Relaxed structures from a DFT study of the Σ21 (4-21)[11-2] symmetric tilt grain boundary in bcc Nb

They can include metastable forms and reference structures, such as a clean host or a free molecule. Learned potentials proposed many of the starting structures, and made any amorphous part.

One form of the boundary (Nb68), relaxed in r2SCAN:
68
Lattice="4.0459 -6.1801 0 4.0459 6.1801 0 0 0 24.8567" pbc="T T T"
Nb 5.169 1.245 -0.002
Nb 3.804 -4.026 0.369
Nb 2.48 3.014 0.739
Nb 5.169 3.898 1.123
Nb 3.794 -1.385 1.451
Nb 6.491 -0.513 1.761
Nb 1.128 0.381 2.212
Nb 3.837 1.236 2.542
Nb 6.518 2.15 2.9
Nb 5.162 -3.146 3.275
Nb 3.854 3.905 3.6
Nb 2.469 -1.352 4.017
Nb 5.132 -0.445 4.28
Nb 3.824 -5.789 4.648
Nb 2.466 1.217 5.13
Nb 5.164 2.208 5.442
Nb 3.862 -3.147 5.773
Nb 2.56 3.863 5.888
Nb 0.999 -1.285 6.723
Nb 3.632 -0.421 6.874
Nb 6.456 0.437 6.998
Nb 2.799 -3.1 8.22
Nb 5.634 -2.126 8.157
Nb 4.166 2.262 8.24
Nb 1.511 1.328 8.419
Nb 7.059 0.439 9.435
Nb 4.254 -0.31 9.614
Nb 1.596 -1.229 9.785
Nb 2.986 3.985 10.399
Nb 4.263 -3.019 10.676
Nb 5.609 2.325 11.014
Nb 2.943 1.38 11.299
Nb 4.331 -5.661 11.707
Nb 5.62 -0.349 12.116
Nb 2.923 -1.245 12.427
Nb 4.288 4.026 12.797
Nb 5.611 -3.014 13.167
Nb 2.922 -3.898 13.551
Nb 4.298 1.385 13.879
Nb 1.6 0.513 14.189
Nb 6.964 -0.381 14.64
Nb 4.254 -1.236 14.971
Nb 1.573 -2.15 15.328
Nb 2.93 3.146 15.704
Nb 4.238 -3.905 16.028
Nb 5.622 1.352 16.446
Nb 2.959 0.445 16.709
Nb 4.268 5.789 17.077
Nb 5.625 -1.217 17.558
Nb 2.928 -2.208 17.87
Nb 4.23 3.147 18.202
Nb 5.532 -3.863 18.317
Nb 7.093 1.285 19.152
Nb 4.46 0.421 19.303
Nb 1.635 -0.437 19.426
Nb 2.458 2.126 20.586
Nb 5.293 3.1 20.648
Nb 3.926 -2.262 20.668
Nb 6.581 -1.328 20.847
Nb 1.033 -0.439 21.863
Nb 3.838 0.31 22.042
Nb 6.495 1.229 22.213
Nb 5.106 -3.985 22.828
Nb 3.828 3.019 23.104
Nb 2.483 -2.325 23.442
Nb 5.149 -1.38 23.727
Nb 3.761 5.661 24.136
Nb 2.471 0.349 24.544

One form of the boundary (Nb136), relaxed in r2SCAN:
136
Lattice="12.1376 -6.1801 0 4.0459 6.1801 0 0 0 24.8722" pbc="T T T"
Nb 7.21 -1.412 0.034
Nb 3.156 4.741 0.021
Nb 9.852 -0.528 0.25
Nb 1.846 -0.539 0.532
Nb 12.552 0.337 0.544
Nb 11.254 -4.955 0.93
Nb 4.584 0.347 0.928
Nb 7.243 1.263 1.293
Nb 9.876 2.158 1.448
Nb 1.825 2.112 1.465
Nb 8.509 -3.154 1.637
Nb 4.576 2.991 1.903
Nb 11.259 -2.313 1.977
Nb 13.969 -1.485 2.44
Nb 7.245 3.859 2.45
Nb 5.865 -1.382 2.704
Nb 8.532 -0.486 2.85
Nb 11.274 0.296 3.046
Nb 4.602 5.611 3.007
Nb 9.941 -5.052 3.199
Nb 3.272 0.297 3.264
Nb 12.464 -4.017 3.996
Nb 5.819 1.292 4.021
Nb 7.046 -3.205 4.218
Nb 8.421 2.154 4.164
Nb 3.219 3.026 4.209
Nb 9.85 -2.348 4.328
Nb 12.801 -1.509 5.065
Nb 4.894 -1.322 5.55
Nb 7.63 -0.543 5.548
Nb 15.528 -0.488 5.509
Nb 10.312 0.345 5.513
Nb 2.124 0.511 5.486
Nb 13.132 1.233 5.566
Nb 6.218 3.958 5.694
Nb 3.658 3.08 6.719
Nb 10.503 -2.239 6.789
Nb 7.656 -3.073 6.891
Nb 13.091 -3.859 7.042
Nb 8.991 2.28 6.967
Nb 6.331 1.389 7.053
Nb 3.659 0.446 7.659
Nb 10.48 -4.801 7.789
Nb 0.913 -0.406 8.034
Nb 11.705 0.443 8
Nb 8.946 -0.346 8.233
Nb 6.277 -1.245 8.344
Nb 14.388 -1.23 8.494
Nb 7.664 4.025 8.56
Nb 5.016 3.165 9.008
Nb 11.72 -2.155 9.115
Nb 8.932 -3.002 9.404
Nb 2.302 2.292 9.499
Nb 10.278 2.296 9.622
Nb 7.634 1.402 9.774
Nb 11.706 -4.809 10.09
Nb 4.979 0.523 10.075
Nb 2.289 -0.368 10.494
Nb 12.986 0.52 10.477
Nb 10.269 -0.353 10.819
Nb 7.611 -1.252 11.047
Nb 3.626 4.931 10.985
Nb 4.974 -2.124 11.231
Nb 13.047 -2.107 11.473
Nb 6.359 3.178 11.516
Nb 10.271 -3.01 11.947
Nb 3.623 2.311 11.956
Nb 11.628 2.292 12.243
Nb 13.027 -4.741 12.457
Nb 8.974 1.412 12.47
Nb 6.332 0.528 12.686
Nb 3.632 -0.337 12.98
Nb 14.338 0.539 12.968
Nb 11.6 -0.347 13.365
Nb 4.929 4.955 13.366
Nb 8.94 -1.263 13.729
Nb 6.307 -2.158 13.885
Nb 14.359 -2.112 13.901
Nb 7.674 3.154 14.073
Nb 11.607 -2.991 14.339
Nb 4.925 2.313 14.413
Nb 8.939 -3.859 14.886
Nb 2.214 1.485 14.876
Nb 10.318 1.382 15.14
Nb 7.652 0.486 15.286
Nb 11.581 -5.611 15.443
Nb 4.91 -0.296 15.482
Nb 6.242 5.052 15.635
Nb 12.911 -0.297 15.7
Nb 3.72 4.017 16.432
Nb 10.365 -1.292 16.457
Nb 12.964 -3.026 16.645
Nb 7.763 -2.154 16.6
Nb 9.137 3.205 16.654
Nb 6.334 2.348 16.764
Nb 3.382 1.509 17.501
Nb 14.059 -0.511 17.922
Nb 5.871 -0.345 17.949
Nb 0.656 0.488 17.945
Nb 3.051 -1.233 18.003
Nb 8.554 0.543 17.984
Nb 11.289 1.322 17.986
Nb 9.966 -3.958 18.13
Nb 12.525 -3.08 19.155
Nb 5.68 2.239 19.225
Nb 8.527 3.073 19.327
Nb 7.192 -2.28 19.403
Nb 9.852 -1.389 19.489
Nb 3.092 3.859 19.478
Nb 12.524 -0.446 20.095
Nb 5.704 4.801 20.225
Nb 4.478 -0.443 20.437
Nb 15.271 0.406 20.471
Nb 7.238 0.346 20.67
Nb 9.906 1.245 20.78
Nb 1.795 1.23 20.931
Nb 8.52 -4.025 20.996
Nb 11.167 -3.165 21.444
Nb 4.464 2.155 21.551
Nb 7.251 3.002 21.841
Nb 13.881 -2.292 21.935
Nb 5.906 -2.296 22.058
Nb 8.549 -1.402 22.21
Nb 11.205 -0.523 22.511
Nb 4.478 4.809 22.526
Nb 3.197 -0.52 22.913
Nb 13.894 0.368 22.93
Nb 5.914 0.353 23.255
Nb 12.558 -4.931 23.422
Nb 8.572 1.252 23.483
Nb 11.209 2.124 23.667
Nb 3.136 2.107 23.909
Nb 9.824 -3.178 23.952
Nb 12.56 -2.311 24.392
Nb 5.912 3.01 24.383
Nb 4.555 -2.292 24.679

One form of the boundary (Nb138), relaxed in r2SCAN:
138
Lattice="8.0917 0 0 0 12.3603 0 0 0 25.2224" pbc="T T T"
Nb 7.087 2.175 0.207
Nb 3.01 8.387 0.219
Nb 5.694 9.29 0.542
Nb 1.701 3.023 0.635
Nb 4.408 3.906 0.997
Nb 0.332 10.149 0.972
Nb 7.114 4.8 1.298
Nb 3.018 11.023 1.361
Nb 1.726 5.695 1.682
Nb 5.703 11.944 1.66
Nb 4.408 6.587 2.016
Nb 0.367 0.426 2.108
Nb 7.148 7.479 2.321
Nb 3.041 1.278 2.522
Nb 5.725 2.223 2.773
Nb 1.698 8.411 2.784
Nb 4.332 9.311 3.045
Nb 0.355 3.043 3.128
Nb 3.088 3.888 3.443
Nb 7.099 10.125 3.367
Nb 5.777 4.75 3.878
Nb 1.678 11.062 4.03
Nb 0.389 5.746 4.152
Nb 4.345 11.988 4.226
Nb 7.128 0.376 4.427
Nb 3.148 6.543 4.486
Nb 5.891 7.399 4.588
Nb 1.561 1.262 5.363
Nb 0.255 8.448 5.474
Nb 4.238 2.215 5.593
Nb 6.935 3.046 5.623
Nb 2.872 9.284 5.604
Nb 1.649 3.957 5.696
Nb 5.751 10.178 5.697
Nb 4.953 7.591 6.844
Nb 6.508 0.439 6.883
Nb 7.554 5.786 6.932
Nb 2.134 6.592 6.911
Nb 3.671 11.946 7.002
Nb 0.968 11.091 7.099
Nb 4.973 4.847 7.161
Nb 2.503 3.95 8.027
Nb 7.879 3.077 8.112
Nb 6.479 10.115 8.09
Nb 3.636 9.386 8.297
Nb 5.128 2.258 8.432
Nb 0.986 8.463 8.472
Nb 2.402 1.285 8.689
Nb 6.435 7.47 9.049
Nb 7.793 0.455 9.266
Nb 3.677 6.642 9.35
Nb 5.051 12.031 9.643
Nb 0.986 5.775 9.658
Nb 6.428 4.864 9.946
Nb 2.369 11.113 9.881
Nb 3.778 3.968 10.323
Nb 7.788 10.194 10.349
Nb 1.047 3.075 10.628
Nb 5.028 9.346 10.767
Nb 6.444 2.242 11.022
Nb 2.333 8.43 11.075
Nb 3.747 1.326 11.356
Nb 7.75 7.517 11.429
Nb 1.031 0.464 11.705
Nb 5.047 6.648 11.829
Nb 2.354 5.752 12.146
Nb 6.395 11.971 12.193
Nb 7.744 4.864 12.493
Nb 3.699 11.084 12.505
Nb 5.082 3.974 12.83
Nb 1.005 10.186 12.818
Nb 2.398 3.07 13.153
Nb 6.39 9.337 13.247
Nb 7.759 2.211 13.583
Nb 3.684 8.455 13.608
Nb 0.977 7.56 13.909
Nb 5.074 1.337 13.972
Nb 2.388 0.416 14.272
Nb 6.365 6.665 14.293
Nb 3.684 5.773 14.627
Nb 7.724 11.934 14.72
Nb 0.944 4.881 14.932
Nb 5.05 11.082 15.133
Nb 6.393 3.95 15.395
Nb 2.367 10.137 15.384
Nb 3.759 3.05 15.656
Nb 7.736 9.317 15.739
Nb 0.993 2.236 15.978
Nb 5.004 8.472 16.054
Nb 2.314 7.61 16.489
Nb 6.413 1.299 16.642
Nb 3.746 0.373 16.837
Nb 7.702 6.615 16.763
Nb 0.964 11.985 17.038
Nb 4.943 5.817 17.097
Nb 2.2 4.961 17.199
Nb 6.531 11.099 17.974
Nb 7.837 3.912 18.085
Nb 5.22 3.076 18.215
Nb 1.157 9.315 18.235
Nb 3.853 10.145 18.204
Nb 2.341 2.182 18.308
Nb 6.443 8.403 18.307
Nb 3.139 4.77 19.455
Nb 5.957 5.769 19.522
Nb 0.538 6.575 19.543
Nb 1.584 11.921 19.494
Nb 4.421 0.414 19.613
Nb 7.123 1.269 19.711
Nb 3.119 7.514 19.772
Nb 5.589 8.411 20.639
Nb 1.613 2.245 20.701
Nb 0.213 9.283 20.724
Nb 4.455 2.975 20.908
Nb 2.963 10.103 21.043
Nb 7.106 3.897 21.083
Nb 5.69 11.075 21.3
Nb 1.656 4.89 21.661
Nb 0.298 11.906 21.877
Nb 4.414 5.718 21.961
Nb 3.041 0.329 22.254
Nb 7.106 6.585 22.269
Nb 5.723 1.248 22.492
Nb 1.664 7.496 22.558
Nb 4.313 8.392 22.934
Nb 0.304 2.166 22.96
Nb 7.045 9.285 23.24
Nb 3.064 3.015 23.379
Nb 1.648 10.118 23.633
Nb 5.759 3.931 23.687
Nb 0.341 4.844 24.04
Nb 4.345 11.034 23.967
Nb 7.061 11.896 24.316
Nb 3.044 5.713 24.44
Nb 1.696 0.39 24.805
Nb 5.737 6.609 24.758
Nb 4.393 1.276 25.116
Nb 0.347 7.497 25.104

One form of the boundary (Nb70), relaxed in r2SCAN:
70
Lattice="4.0459 -6.1801 0 4.0459 6.1801 0 0 0 25.5725" pbc="T T T"
Nb 4.941 1.422 0.045
Nb 3.603 -3.899 0.356
Nb 2.267 3.163 0.772
Nb 4.97 4.04 1.149
Nb 3.616 -1.254 1.451
Nb 6.304 -0.345 1.82
Nb 0.904 0.506 2.181
Nb 3.616 1.388 2.579
Nb 6.304 2.295 2.918
Nb 4.951 -2.998 3.236
Nb 3.656 4.054 3.657
Nb 2.271 -1.258 4.052
Nb 4.939 -0.317 4.338
Nb 7.637 0.513 4.681
Nb 2.312 1.345 4.974
Nb 4.972 2.313 5.566
Nb 3.574 -2.95 5.732
Nb 6.378 -2.204 5.93
Nb 4.875 4.869 6.93
Nb 3.481 -0.378 7.116
Nb 6.15 0.438 7.139
Nb 4.933 -4.768 7.199
Nb 5.753 -2.208 8.356
Nb 2.935 -3.067 8.484
Nb 4.352 2.256 8.632
Nb 1.871 1.205 9.457
Nb 7.223 0.378 9.574
Nb 4.477 -0.438 9.928
Nb 1.778 -1.44 10.231
Nb 3.133 3.919 10.697
Nb 4.45 -3.106 11.075
Nb 5.831 2.183 11.345
Nb 3.162 1.247 11.748
Nb 0.433 0.372 12.089
Nb 5.841 -0.489 12.449
Nb 3.151 -1.422 12.832
Nb 4.489 3.899 13.142
Nb 5.825 -3.163 13.558
Nb 3.122 -4.04 13.935
Nb 4.475 1.254 14.237
Nb 1.788 0.345 14.606
Nb 7.187 -0.506 14.967
Nb 4.476 -1.388 15.366
Nb 1.787 -2.295 15.705
Nb 3.141 2.998 16.022
Nb 4.435 -4.054 16.443
Nb 5.821 1.258 16.838
Nb 3.153 0.317 17.124
Nb 0.455 -0.513 17.467
Nb 5.78 -1.345 17.76
Nb 3.12 -2.313 18.352
Nb 4.517 2.95 18.518
Nb 1.713 2.204 18.716
Nb 3.217 -4.869 19.716
Nb 1.942 -0.438 19.925
Nb 4.611 0.378 19.902
Nb 3.158 4.768 19.985
Nb 2.339 2.208 21.142
Nb 5.157 3.067 21.27
Nb 3.74 -2.256 21.418
Nb 6.221 -1.205 22.244
Nb 0.869 -0.378 22.36
Nb 3.615 0.438 22.714
Nb 6.314 1.44 23.017
Nb 4.959 -3.919 23.483
Nb 3.642 3.106 23.862
Nb 2.261 -2.183 24.131
Nb 4.929 -1.247 24.534
Nb 7.658 -0.372 24.875
Nb 2.251 0.489 25.235

One form of the boundary (Nb68), relaxed in r2SCAN:
68
Lattice="4.0459 -6.1801 0 4.0459 6.1801 0 0 0 24.8562" pbc="T T T"
Nb 1.602 0.514 0.431
Nb 4.299 1.386 0.741
Nb 2.923 -3.897 1.068
Nb 5.612 -3.013 1.452
Nb 4.289 4.027 1.822
Nb 2.924 -1.244 2.194
Nb 5.621 -0.348 2.504
Nb 4.332 -5.66 2.912
Nb 2.943 1.381 3.322
Nb 5.61 2.326 3.606
Nb 4.265 -3.018 3.944
Nb 2.987 3.987 4.22
Nb 1.597 -1.227 4.835
Nb 4.255 -0.309 5.006
Nb 7.06 0.44 5.185
Nb 1.511 1.33 6.204
Nb 2.799 -3.099 6.399
Nb 4.166 2.264 6.379
Nb 5.635 -2.124 6.462
Nb 6.456 0.438 7.622
Nb 3.631 -0.421 7.745
Nb 0.998 -1.285 7.896
Nb 2.559 3.863 8.731
Nb 3.861 -3.146 8.846
Nb 5.163 2.209 9.178
Nb 2.465 1.217 9.491
Nb 3.822 -5.789 9.972
Nb 5.131 -0.445 10.339
Nb 2.468 -1.353 10.602
Nb 3.853 3.905 11.02
Nb 5.161 -3.147 11.344
Nb 6.517 2.15 11.72
Nb 3.836 1.235 12.078
Nb 1.127 0.381 12.408
Nb 6.49 -0.514 12.859
Nb 3.793 -1.386 13.169
Nb 5.169 3.897 13.497
Nb 2.48 3.013 13.881
Nb 3.803 -4.027 14.25
Nb 5.168 1.244 14.622
Nb 2.471 0.348 14.932
Nb 3.76 5.66 15.34
Nb 5.148 -1.381 15.75
Nb 2.481 -2.326 16.034
Nb 3.827 3.018 16.372
Nb 5.105 -3.987 16.648
Nb 6.494 1.227 17.263
Nb 3.837 0.309 17.434
Nb 1.032 -0.44 17.613
Nb 6.581 -1.33 18.632
Nb 3.926 -2.264 18.807
Nb 5.293 3.099 18.827
Nb 2.457 2.124 18.89
Nb 1.635 -0.438 20.05
Nb 4.461 0.421 20.173
Nb 7.094 1.285 20.324
Nb 5.533 -3.863 21.16
Nb 4.231 3.146 21.274
Nb 2.929 -2.209 21.606
Nb 5.627 -1.217 21.919
Nb 4.27 5.789 22.4
Nb 2.961 0.445 22.767
Nb 5.624 1.353 23.03
Nb 4.239 -3.905 23.448
Nb 2.931 3.147 23.773
Nb 1.574 -2.15 24.148
Nb 4.255 -1.235 24.506
Nb 6.965 -0.381 24.836

One form of the boundary (Nb144), relaxed in r2SCAN:
144
Lattice="8.0917 0 0 0 12.3603 0 0 0 26.3188" pbc="T T T"
Nb 4.496 1.153 0.025
Nb 3.151 8.231 0.264
Nb 7.232 2.053 0.4
Nb 5.84 9.078 0.644
Nb 1.853 2.965 0.74
Nb 0.425 9.965 0.936
Nb 4.544 3.827 1.15
Nb 3.144 10.862 1.344
Nb 7.251 4.717 1.469
Nb 1.88 5.61 1.785
Nb 5.839 11.736 1.753
Nb 0.445 0.306 2.083
Nb 4.542 6.455 2.197
Nb 3.214 1.198 2.527
Nb 7.199 7.331 2.469
Nb 1.851 8.242 2.756
Nb 5.909 2.073 2.947
Nb 0.516 3.009 3.212
Nb 4.488 9.135 3.221
Nb 7.141 10.03 3.449
Nb 3.26 3.836 3.66
Nb 1.837 10.862 3.761
Nb 5.914 4.682 4.073
Nb 0.525 5.549 4.306
Nb 4.502 11.81 4.387
Nb 7.175 0.349 4.577
Nb 3.258 6.45 4.714
Nb 1.877 1.133 4.804
Nb 5.896 7.305 5.017
Nb 0.547 8.159 5.056
Nb 4.445 2.079 5.689
Nb 7.155 2.931 5.832
Nb 3.024 9.211 5.876
Nb 5.637 10.022 6.003
Nb 1.828 3.844 6.056
Nb 0.411 10.906 6.061
Nb 4.739 4.62 6.801
Nb 1.134 1.279 7.215
Nb 7.499 5.569 7.152
Nb 6.345 0.378 7.301
Nb 2.112 6.581 7.255
Nb 7.684 8.306 7.345
Nb 4.846 7.297 7.448
Nb 3.634 11.916 7.393
Nb 2.453 4 8.537
Nb 1.044 11.047 8.463
Nb 7.694 3.152 8.641
Nb 6.316 10.26 8.648
Nb 5.014 2.273 8.792
Nb 3.685 9.374 8.842
Nb 1.109 8.483 9.469
Nb 2.354 1.41 9.578
Nb 6.372 7.644 9.76
Nb 7.646 0.643 9.904
Nb 3.602 6.631 9.896
Nb 0.843 5.854 10.141
Nb 4.992 12.081 10.178
Nb 6.248 4.967 10.288
Nb 2.328 11.189 10.717
Nb 3.61 4.065 10.916
Nb 7.633 10.328 11.122
Nb 0.874 3.296 11.218
Nb 4.922 9.415 11.449
Nb 6.311 2.393 11.515
Nb 2.257 8.512 11.826
Nb 3.623 1.499 11.972
Nb 7.622 7.601 12.132
Nb 0.882 0.647 12.402
Nb 4.92 6.721 12.416
Nb 2.232 5.876 12.782
Nb 6.293 12.103 12.771
Nb 7.628 4.994 13.048
Nb 3.596 11.208 13.184
Nb 4.941 4.129 13.424
Nb 0.86 10.308 13.56
Nb 2.252 3.283 13.803
Nb 6.239 9.396 13.9
Nb 7.667 2.395 14.095
Nb 3.547 8.533 14.309
Nb 4.947 1.499 14.503
Nb 0.841 7.643 14.629
Nb 2.253 0.624 14.913
Nb 6.212 6.75 14.945
Nb 7.647 12.054 15.243
Nb 3.55 5.906 15.356
Nb 0.893 5.03 15.628
Nb 4.877 11.162 15.687
Nb 6.241 4.119 15.916
Nb 2.183 10.288 16.107
Nb 3.604 3.225 16.38
Nb 7.576 9.351 16.372
Nb 0.95 2.33 16.609
Nb 4.832 8.524 16.819
Nb 6.255 1.498 16.92
Nb 2.178 7.678 17.232
Nb 3.59 0.55 17.547
Nb 7.566 6.812 17.466
Nb 0.917 12.011 17.737
Nb 4.834 5.91 17.874
Nb 6.215 11.228 17.963
Nb 7.544 4.202 18.216
Nb 2.195 5.055 18.176
Nb 3.647 10.281 18.848
Nb 5.068 3.149 19.036
Nb 0.937 9.429 18.992
Nb 7.68 1.454 19.22
Nb 2.454 2.339 19.162
Nb 6.264 8.516 19.215
Nb 3.353 7.741 19.96
Nb 0.593 6.792 20.311
Nb 5.98 5.78 20.414
Nb 6.958 11.082 20.374
Nb 0.408 4.054 20.504
Nb 1.747 11.983 20.46
Nb 4.458 0.445 20.552
Nb 3.246 5.063 20.608
Nb 7.047 1.314 21.622
Nb 5.639 8.361 21.696
Nb 1.776 2.1 21.807
Nb 0.398 9.209 21.8
Nb 4.407 2.986 22.001
Nb 3.078 10.087 21.952
Nb 6.983 3.877 22.629
Nb 5.738 10.95 22.737
Nb 1.719 4.716 22.92
Nb 4.49 5.729 23.055
Nb 0.446 11.717 23.064
Nb 3.099 0.279 23.338
Nb 7.249 6.506 23.301
Nb 1.844 7.393 23.448
Nb 5.764 1.171 23.877
Nb 4.482 8.295 24.075
Nb 0.459 2.033 24.282
Nb 7.217 9.065 24.377
Nb 3.169 2.945 24.609
Nb 1.781 9.967 24.675
Nb 5.835 3.848 24.985
Nb 4.469 10.861 25.131
Nb 0.47 4.759 25.292
Nb 3.172 5.639 25.576
Nb 7.21 11.713 25.562
Nb 1.799 0.257 25.93
Nb 5.86 6.484 25.942
Nb 0.464 7.366 26.207

One form of the boundary (Nb140), relaxed in r2SCAN:
140
Lattice="12.1376 -6.1801 0 4.0459 6.1801 0 0 0 25.5925" pbc="T T T"
Nb 10.242 -4.335 0.167
Nb 6.176 1.891 0.212
Nb 12.93 -3.445 0.52
Nb 8.903 2.754 0.59
Nb 7.536 -2.57 0.93
Nb 3.518 3.625 0.937
Nb 10.257 -1.703 1.274
Nb 6.203 4.515 1.323
Nb 12.965 -0.815 1.594
Nb 4.842 -0.758 1.65
Nb 7.52 0.11 1.983
Nb 15.663 0.073 2.01
Nb 10.243 0.934 2.343
Nb 2.178 0.954 2.387
Nb 8.946 -4.371 2.671
Nb 4.851 1.89 2.828
Nb 11.637 -3.457 3.072
Nb 7.493 2.78 3.064
Nb 6.194 -2.559 3.375
Nb 14.35 -2.588 3.415
Nb 8.993 -1.712 3.737
Nb 4.847 4.497 4.035
Nb 11.663 -0.84 4.129
Nb 3.484 -0.771 4.293
Nb 6.145 0.141 4.467
Nb 14.409 0.013 4.572
Nb 8.915 0.914 4.755
Nb 0.978 0.96 4.788
Nb 11.761 1.721 5.015
Nb 10.376 -3.492 5.603
Nb 3.565 1.878 5.566
Nb 6.188 2.769 5.716
Nb 13.167 -2.593 5.784
Nb 8.891 3.602 5.797
Nb 7.687 -1.835 5.954
Nb 10.28 -0.978 6.978
Nb 11.78 -5.315 7.067
Nb 4.838 -0.028 7.129
Nb 12.963 0 7.136
Nb 7.521 0.805 7.147
Nb 2.144 -0.854 7.153
Nb 10.319 1.73 7.205
Nb 3.401 4.314 7.518
Nb 12.64 -2.71 8.294
Nb 7.192 -1.849 8.355
Nb 8.382 3.507 8.464
Nb 9.919 -3.573 8.58
Nb 5.763 2.63 8.608
Nb 3.138 1.738 8.744
Nb 0.579 0.757 9.431
Nb 11.487 1.579 9.389
Nb 8.684 0.752 9.537
Nb 14.121 -0.133 9.677
Nb 5.874 0.004 9.833
Nb 3.205 -0.895 10.043
Nb 11.39 -1.043 10.112
Nb 4.596 4.325 10.353
Nb 8.68 -1.876 10.585
Nb 14.078 -2.725 10.761
Nb 5.904 -2.699 10.949
Nb 11.377 -3.596 11.171
Nb 7.264 2.62 11.248
Nb 4.598 1.724 11.479
Nb 12.746 1.641 11.636
Nb 1.917 0.819 11.845
Nb 9.991 0.76 11.962
Nb 15.404 -0.095 12.245
Nb 7.278 -0.075 12.312
Nb 4.583 -0.94 12.646
Nb 12.715 -1.014 12.659
Nb 10.007 -1.891 13.008
Nb 5.941 4.335 12.963
Nb 3.254 3.445 13.317
Nb 7.28 -2.754 13.386
Nb 12.666 -3.625 13.733
Nb 8.647 2.57 13.726
Nb 9.981 -4.515 14.119
Nb 5.927 1.703 14.071
Nb 3.219 0.815 14.39
Nb 11.341 0.758 14.446
Nb 0.521 -0.073 14.806
Nb 8.663 -0.11 14.78
Nb 5.941 -0.934 15.139
Nb 14.005 -0.954 15.184
Nb 7.237 4.371 15.467
Nb 11.333 -1.89 15.625
Nb 8.69 -2.78 15.861
Nb 4.546 3.457 15.868
Nb 1.833 2.588 16.211
Nb 9.989 2.559 16.171
Nb 7.191 1.712 16.533
Nb 11.337 -4.497 16.831
Nb 4.52 0.84 16.926
Nb 12.699 0.771 17.089
Nb 10.039 -0.141 17.264
Nb 1.775 -0.013 17.368
Nb 15.206 -0.96 17.585
Nb 7.268 -0.914 17.551
Nb 4.422 -1.721 17.811
Nb 12.618 -1.878 18.362
Nb 5.808 3.492 18.4
Nb 9.995 -2.769 18.512
Nb 7.292 -3.602 18.593
Nb 3.016 2.593 18.58
Nb 8.497 1.835 18.751
Nb 5.904 0.978 19.774
Nb 8.662 -0.805 19.944
Nb 3.22 0 19.932
Nb 11.345 0.028 19.925
Nb 14.04 0.854 19.949
Nb 4.403 5.315 19.863
Nb 5.864 -1.73 20.002
Nb 12.783 -4.314 20.315
Nb 3.543 2.71 21.091
Nb 8.991 1.849 21.151
Nb 7.802 -3.507 21.26
Nb 10.421 -2.63 21.404
Nb 6.264 3.573 21.377
Nb 13.046 -1.738 21.541
Nb 4.696 -1.579 22.185
Nb 15.605 -0.757 22.228
Nb 7.5 -0.752 22.333
Nb 2.062 0.133 22.473
Nb 10.309 -0.004 22.629
Nb 12.979 0.895 22.839
Nb 4.794 1.043 22.909
Nb 11.587 -4.325 23.149
Nb 7.504 1.876 23.381
Nb 2.106 2.725 23.557
Nb 10.28 2.699 23.745
Nb 8.919 -2.62 24.045
Nb 4.806 3.596 23.967
Nb 11.585 -1.724 24.276
Nb 3.437 -1.641 24.432
Nb 14.267 -0.819 24.641
Nb 6.192 -0.76 24.758
Nb 0.779 0.095 25.041
Nb 8.905 0.075 25.108
Nb 11.6 0.94 25.442
Nb 3.469 1.014 25.455

The cleaved cell (Nb68), relaxed in r2SCAN:
68
Lattice="4.0459 -6.1801 0 4.0459 6.1801 0 0 0 37.8567" pbc="T T F"
Nb 5.691 -2.293 7.085
Nb 3.082 -3.07 7.313
Nb 4.474 2.356 7.681
Nb 1.683 1.446 7.846
Nb 7.047 0.499 8.238
Nb 4.364 -0.392 8.563
Nb 1.677 -1.223 8.872
Nb 2.987 4.031 9.327
Nb 4.31 -3.016 9.7
Nb 5.682 2.271 10.037
Nb 3.001 1.366 10.331
Nb 4.351 -5.664 10.702
Nb 5.689 -0.354 11.112
Nb 2.963 -1.221 11.459
Nb 4.305 4.064 11.83
Nb 5.627 -2.981 12.188
Nb 2.9 -3.878 12.54
Nb 4.26 1.42 12.883
Nb 1.577 0.555 13.201
Nb 6.962 -0.346 13.639
Nb 4.242 -1.2 13.975
Nb 1.559 -2.122 14.349
Nb 2.92 3.193 14.724
Nb 4.227 -3.872 15.042
Nb 5.607 1.373 15.46
Nb 2.953 0.486 15.715
Nb 4.264 5.818 16.082
Nb 5.602 -1.183 16.56
Nb 2.901 -2.188 16.873
Nb 4.195 3.175 17.226
Nb 5.5 -3.838 17.323
Nb 7.092 1.281 18.18
Nb 4.46 0.432 18.324
Nb 1.636 -0.44 18.438
Nb 2.424 2.125 19.59
Nb 3.89 -2.265 19.682
Nb 5.261 3.098 19.656
Nb 6.538 -1.331 19.887
Nb 0.979 -0.434 20.862
Nb 3.781 0.314 21.055
Nb 6.438 1.233 21.234
Nb 5.054 -3.977 21.831
Nb 3.775 3.032 22.117
Nb 2.43 -2.317 22.454
Nb 5.092 -1.373 22.742
Nb 7.756 -0.505 23.136
Nb 2.415 0.368 23.551
Nb 5.099 1.261 23.875
Nb 3.745 -4.021 24.227
Nb 2.408 3.042 24.626
Nb 5.086 3.912 24.979
Nb 3.721 -1.375 25.342
Nb 6.441 -0.5 25.646
Nb 1.08 0.397 26.055
Nb 3.786 1.28 26.408
Nb 6.499 2.141 26.737
Nb 5.167 -3.148 27.164
Nb 3.818 3.877 27.516
Nb 2.443 -1.407 27.832
Nb 5.118 -0.507 28.164
Nb 7.844 0.366 28.532
Nb 2.492 1.285 28.99
Nb 5.164 2.118 29.301
Nb 3.796 -3.159 29.621
Nb 6.534 -2.224 30.008
Nb 1.22 -1.312 30.192
Nb 3.875 -0.555 30.558
Nb 6.504 0.218 30.772
